Relaxed structures: F-43m ZnTe(100) on Fd-3m Ge(100)

4 cells of ZnTe(100) on 5 of Ge(100), with [01-1] along [01-3]; the film is strained by +4.0% and +4.0% in the plane and −4.5% along its normal. The learned potential PET-MAD placed the film on the substrate, for up to three pairs of terminations. DFT then relaxed up to 6 Å on each side of the interface, with the rest of the substrate held and the rest of the film rigid, and the same atoms of each slab alone.

The interface (80 Ge, 10 H, 24 Te and 24 Zn atoms), relaxed in r2SCAN+rVV10:
138
Lattice="4.0008 8.0016 0 -8.0016 4.0008 0 0 0 53.76" pbc="T T F"
H -2.807 2.016 7.247
H -6.807 6.016 7.247
H -2.807 6.016 7.247
H 1.194 6.016 7.247
H -2.807 10.017 7.247
H -1.188 2.007 7.252
H -5.189 6.008 7.252
H -1.188 6.008 7.252
H 2.812 6.008 7.252
H -1.188 10.009 7.252
Ge -3.996 2.009 8.191
Ge 0.005 2.009 8.191
Ge -3.996 6.01 8.191
Ge 0.005 6.01 8.191
Ge -3.996 10.011 8.191
Ge 0.003 0.008 9.569
Ge -3.997 4.009 9.569
Ge 0.003 4.009 9.569
Ge -3.997 8.01 9.569
Ge 0.003 8.01 9.569
Ge -5.998 4.005 10.978
Ge -1.997 4.005 10.978
Ge 2.004 4.005 10.978
Ge -1.997 8.006 10.978
Ge 2.004 8.006 10.978
Ge -1.999 2.005 12.399
Ge -6 6.005 12.399
Ge -1.999 6.005 12.399
Ge 2.001 6.005 12.399
Ge -2 10.006 12.399
Ge -4.001 2 13.816
Ge 0 2 13.816
Ge -4.001 6.001 13.816
Ge 0 6.001 13.816
Ge -4.001 10.002 13.816
Ge 0 0 15.23
Ge -4.001 4.001 15.23
Ge 0 4.001 15.23
Ge -4.001 8.002 15.23
Ge 0 8.002 15.23
Ge -6.001 4.001 16.645
Ge -2 4.001 16.645
Ge 2 4.001 16.645
Ge -2 8.002 16.645
Ge 2 8.002 16.645
Ge -2 2 18.059
Ge -6.001 6.001 18.059
Ge -2 6.001 18.059
Ge 2 6.001 18.059
Ge -2 10.002 18.059
Ge -4.001 2 19.474
Ge 0 2 19.474
Ge -4.001 6.001 19.474
Ge 0 6.001 19.474
Ge -4.001 10.002 19.474
Ge 0 0 20.888
Ge -4.001 4.001 20.888
Ge 0 4.001 20.888
Ge -4.001 8.002 20.888
Ge 0 8.002 20.888
Ge -6.001 4.001 22.303
Ge -2 4.001 22.303
Ge 2 4.001 22.303
Ge -2 8.002 22.303
Ge 2 8.002 22.303
Ge -2 2 23.717
Ge -6.001 6.001 23.717
Ge -2 6.001 23.717
Ge 2 6.001 23.717
Ge -2 10.002 23.717
Ge -4.006 5.912 25.093
Ge 0.021 9.901 25.137
Ge -4.005 10.089 25.098
Ge -0.018 2.05 25.154
Ge 0.014 6.027 25.176
Ge -3.995 8.003 26.308
Ge -4.017 3.882 26.51
Ge -0.036 0.068 26.593
Ge -0.016 4.051 26.612
Ge 0.038 7.97 26.711
Ge -5.872 7.902 27.82
Ge -5.998 3.947 27.937
Ge -2.143 8.073 27.87
Ge -2.07 4.008 28.009
Ge 2.059 8.079 28.24
Ge -2.87 6.071 29.127
Ge 2.809 5.843 29.207
Ge -5.408 5.94 29.224
Ge -2.663 9.991 29.312
Ge -1.478 2.22 29.564
Zn 0.799 2.381 30.755
Zn -1.314 9.133 31.077
Te -3.291 2.628 31.602
Te 1.99 4.671 31.689
Te -1.886 6.638 31.686
Te -7.873 4.202 31.994
Zn -3.952 7.631 33.073
Zn -1.69 1.482 33.333
Zn 0.142 5.642 33.291
Zn -6.022 3.702 33.61
Te -0.767 3.582 34.75
Te -4.737 5.634 34.739
Te -2.785 9.462 34.746
Te 1.179 7.566 34.791
Zn 1.221 2.555 36.215
Zn -2.78 4.556 36.215
Zn 3.221 6.556 36.215
Zn -0.78 8.557 36.215
Te 0.22 0.555 37.667
Te -3.78 2.555 37.667
Te 2.221 4.556 37.667
Te -1.78 6.556 37.667
Zn -1.78 1.555 39.12
Zn -5.781 3.556 39.12
Zn 0.22 5.556 39.12
Zn -3.78 7.556 39.12
Te -0.78 3.556 40.573
Te -4.781 5.556 40.573
Te 1.221 7.556 40.573
Te -2.78 9.557 40.573
Zn 1.221 2.555 42.025
Zn -2.78 4.556 42.025
Zn 3.221 6.556 42.025
Zn -0.78 8.557 42.025
Te 0.215 0.55 43.48
Te -3.779 2.565 43.479
Te 2.222 4.565 43.479
Te -1.785 6.551 43.48
Zn -1.782 1.556 44.949
Zn -3.782 7.557 44.949
Zn -5.783 3.557 44.95
Zn 0.218 5.558 44.95
Te -0.594 3.465 46.48
Zn -2.788 4.555 46.516
Te -4.976 5.655 46.479
Zn 3.213 6.556 46.516
Te 1.025 7.656 46.479
Te -2.595 9.467 46.48

The strained slab of F-43m ZnTe(100) alone (24 Te and 24 Zn atoms), relaxed in r2SCAN+rVV10:
48
Lattice="4.0008 8.0016 0 -8.0016 4.0008 0 0 0 28" pbc="T T F"
Te 0.159 0.342 6.638
Zn 1.251 2.534 6.608
Te -3.653 2.724 6.642
Te 2.351 4.724 6.637
Te -1.84 6.341 6.639
Zn -0.743 8.533 6.609
Zn -1.751 1.525 8.165
Zn -5.752 3.525 8.167
Zn 0.253 5.525 8.166
Zn -3.75 7.525 8.164
Te -0.739 3.523 9.641
Te -4.757 5.53 9.642
Te 1.244 7.532 9.641
Te -2.74 9.522 9.641
Zn 1.252 2.524 11.091
Zn -2.749 4.524 11.091
Zn 3.252 6.524 11.091
Zn -0.749 8.525 11.091
Te 0.252 0.523 12.544
Te -3.749 2.524 12.544
Te 2.252 4.524 12.544
Te -1.749 6.524 12.544
Zn -1.749 1.523 13.997
Zn -5.75 3.524 13.997
Zn 0.252 5.524 13.997
Zn -3.749 7.525 13.997
Te -0.749 3.524 15.449
Te -4.749 5.524 15.449
Te 1.252 7.525 15.449
Te -2.749 9.525 15.449
Zn 1.252 2.524 16.902
Zn -2.749 4.524 16.902
Zn 3.252 6.524 16.902
Zn -0.749 8.525 16.902
Te 0.246 0.518 18.356
Te -3.748 2.533 18.356
Te 2.253 4.533 18.356
Te -1.754 6.519 18.356
Zn -1.751 1.524 19.825
Zn -5.752 3.525 19.826
Zn 0.25 5.526 19.826
Zn -3.751 7.526 19.825
Te -0.563 3.434 21.356
Zn -2.757 4.523 21.392
Te -4.945 5.624 21.355
Zn 3.244 6.524 21.392
Te 1.056 7.624 21.355
Te -2.563 9.435 21.356

The interface (80 Ge, 10 H, 24 Te and 24 Zn atoms), relaxed in r2SCAN+rVV10:
138
Lattice="4.0008 8.0016 0 -8.0016 4.0008 0 0 0 56" pbc="T T F"
H -2.807 2.016 7.518
H -1.188 2.007 7.523
H -6.807 6.016 7.518
H -5.189 6.008 7.523
H -2.807 6.016 7.518
H -1.188 6.008 7.523
H 1.194 6.016 7.518
H 2.812 6.008 7.523
H -2.807 10.017 7.518
H -1.188 10.009 7.523
Ge -3.996 2.009 8.462
Ge 0.005 2.009 8.462
Ge -3.996 6.01 8.462
Ge 0.005 6.01 8.462
Ge -3.996 10.011 8.462
Ge 0.003 0.008 9.84
Ge -3.997 4.009 9.84
Ge 0.003 4.009 9.84
Ge -3.997 8.01 9.84
Ge 0.003 8.01 9.84
Ge -5.998 4.005 11.249
Ge -1.997 4.005 11.249
Ge 2.004 4.005 11.249
Ge -1.997 8.006 11.249
Ge 2.004 8.006 11.249
Ge -1.999 2.005 12.67
Ge -6 6.005 12.67
Ge -1.999 6.005 12.67
Ge 2.001 6.005 12.67
Ge -2 10.006 12.67
Ge -4.001 2 14.086
Ge 0 2 14.086
Ge -4.001 6.001 14.086
Ge 0 6.001 14.086
Ge -4.001 10.002 14.086
Ge 0 0 15.501
Ge -4.001 4.001 15.501
Ge 0 4.001 15.501
Ge -4.001 8.002 15.501
Ge 0 8.002 15.501
Ge -6.001 4.001 16.915
Ge -2 4.001 16.915
Ge 2 4.001 16.915
Ge -2 8.002 16.915
Ge 2 8.002 16.915
Ge -2 2 18.33
Ge -6.001 6.001 18.33
Ge -2 6.001 18.33
Ge 2 6.001 18.33
Ge -2 10.002 18.33
Ge -4.001 2 19.744
Ge 0 2 19.744
Ge -4.001 6.001 19.744
Ge 0 6.001 19.744
Ge -4.001 10.002 19.744
Ge 0 0 21.159
Ge -4.001 4.001 21.159
Ge 0 4.001 21.159
Ge -4.001 8.002 21.159
Ge 0 8.002 21.159
Ge -6.001 4.001 22.573
Ge -2 4.001 22.573
Ge 2 4.001 22.573
Ge -2 8.002 22.573
Ge 2 8.002 22.573
Ge -2 2 23.988
Ge -6.001 6.001 23.988
Ge -2 6.001 23.988
Ge 2 6.001 23.988
Ge -2 10.002 23.988
Ge -4.013 9.955 25.347
Ge 0.008 2.096 25.361
Ge -3.995 5.932 25.43
Ge -0.014 6.108 25.427
Ge -0.017 9.968 25.437
Ge -0.034 0.024 26.587
Ge -0.043 4.118 26.795
Ge -4.012 7.963 26.783
Ge -4.028 3.918 26.894
Ge -0.041 8.046 26.999
Ge -6.176 3.908 28.123
Ge 1.979 4.069 28.178
Ge 2.152 8.14 28.179
Ge -1.985 3.896 28.299
Ge -2.167 8.07 28.398
Ge -6.689 6.002 29.307
Ge 2.725 6.101 29.385
Ge -2.285 5.91 29.643
Ge -1.244 1.996 29.766
Ge -2.746 10.108 29.768
Te -4.66 5.442 30.967
Zn -0.913 6.081 31.535
Te 1.523 6.692 31.603
Zn -1.828 1.225 32.036
Zn -5.952 3.003 31.975
Zn -4.209 6.929 33.055
Te -3.868 2.168 33.548
Te -7.786 4.194 33.63
Te 1.849 4.196 33.927
Te -1.901 6.23 33.918
Zn -2.915 4.042 35.216
Zn -6.857 6.085 35.249
Zn -0.786 8.294 35.242
Zn -4.849 10.166 35.153
Te -0.858 3.15 36.672
Te -4.859 5.151 36.672
Te 1.143 7.151 36.672
Te -2.858 9.151 36.672
Zn -1.858 1.15 38.125
Zn -5.859 3.15 38.125
Zn 0.142 5.151 38.125
Zn -3.858 7.151 38.125
Te -3.859 2.15 39.577
Te -7.859 4.15 39.577
Te -1.858 6.151 39.577
Te -5.859 8.151 39.577
Zn -2.858 4.15 41.03
Zn -6.859 6.151 41.03
Zn -0.858 8.151 41.03
Zn -4.859 10.152 41.03
Te -0.858 3.15 42.483
Te -4.859 5.151 42.483
Te 1.143 7.151 42.483
Te -2.858 9.151 42.483
Zn -1.864 1.128 43.927
Zn -5.847 3.169 43.927
Zn 0.154 5.169 43.927
Zn -3.865 7.129 43.927
Te -3.856 2.151 45.4
Te -7.857 4.151 45.401
Te -1.856 6.152 45.401
Te -5.856 8.153 45.4
Zn 0.593 2.426 46.699
Zn -2.307 3.875 46.702
Zn -1.407 8.428 46.699
Zn -4.307 9.876 46.702
Te -0.847 3.167 48.597
Te -2.847 9.169 48.597

The strained slab of F-43m ZnTe(100) alone (24 Te and 24 Zn atoms), relaxed in r2SCAN+rVV10:
48
Lattice="4.0008 8.0016 0 -8.0016 4.0008 0 0 0 32" pbc="T T F"
Te -5.211 5.287 6.971
Te 0.79 7.287 6.971
Zn -5.928 3.833 8.857
Zn 0.073 5.833 8.857
Zn -4.477 6.733 8.856
Zn 1.524 8.734 8.856
Te -0.203 0.282 10.173
Te -4.202 2.283 10.173
Te 1.799 4.284 10.173
Te -2.203 6.283 10.173
Zn 0.779 2.293 11.644
Zn -3.18 4.272 11.645
Zn 2.821 6.272 11.644
Zn -1.222 8.294 11.644
Te -1.2 3.284 13.095
Te -5.2 5.284 13.095
Te 0.801 7.285 13.095
Te -3.2 9.285 13.095
Zn -2.2 1.283 14.548
Zn -6.201 3.284 14.548
Zn -0.199 5.284 14.548
Zn -4.2 7.285 14.548
Te -0.199 0.283 16
Te -4.2 2.284 16
Te 1.801 4.284 16
Te -2.2 6.284 16
Zn 0.801 2.284 17.453
Zn -3.2 4.284 17.453
Zn 2.801 6.284 17.453
Zn -1.2 8.285 17.453
Te -1.2 3.284 18.905
Te -5.2 5.284 18.905
Te 0.801 7.285 18.905
Te -3.2 9.285 18.905
Zn -2.206 1.261 20.351
Zn -6.189 3.303 20.35
Zn -0.187 5.303 20.35
Zn -4.206 7.262 20.351
Te -0.197 0.284 21.824
Te -4.197 2.285 21.823
Te 1.804 4.285 21.823
Te -2.197 6.285 21.824
Zn 0.252 2.56 23.122
Zn -2.648 4.008 23.125
Zn -1.749 8.561 23.122
Zn -4.649 10.01 23.125
Te -1.189 3.301 25.02
Te -3.189 9.302 25.02
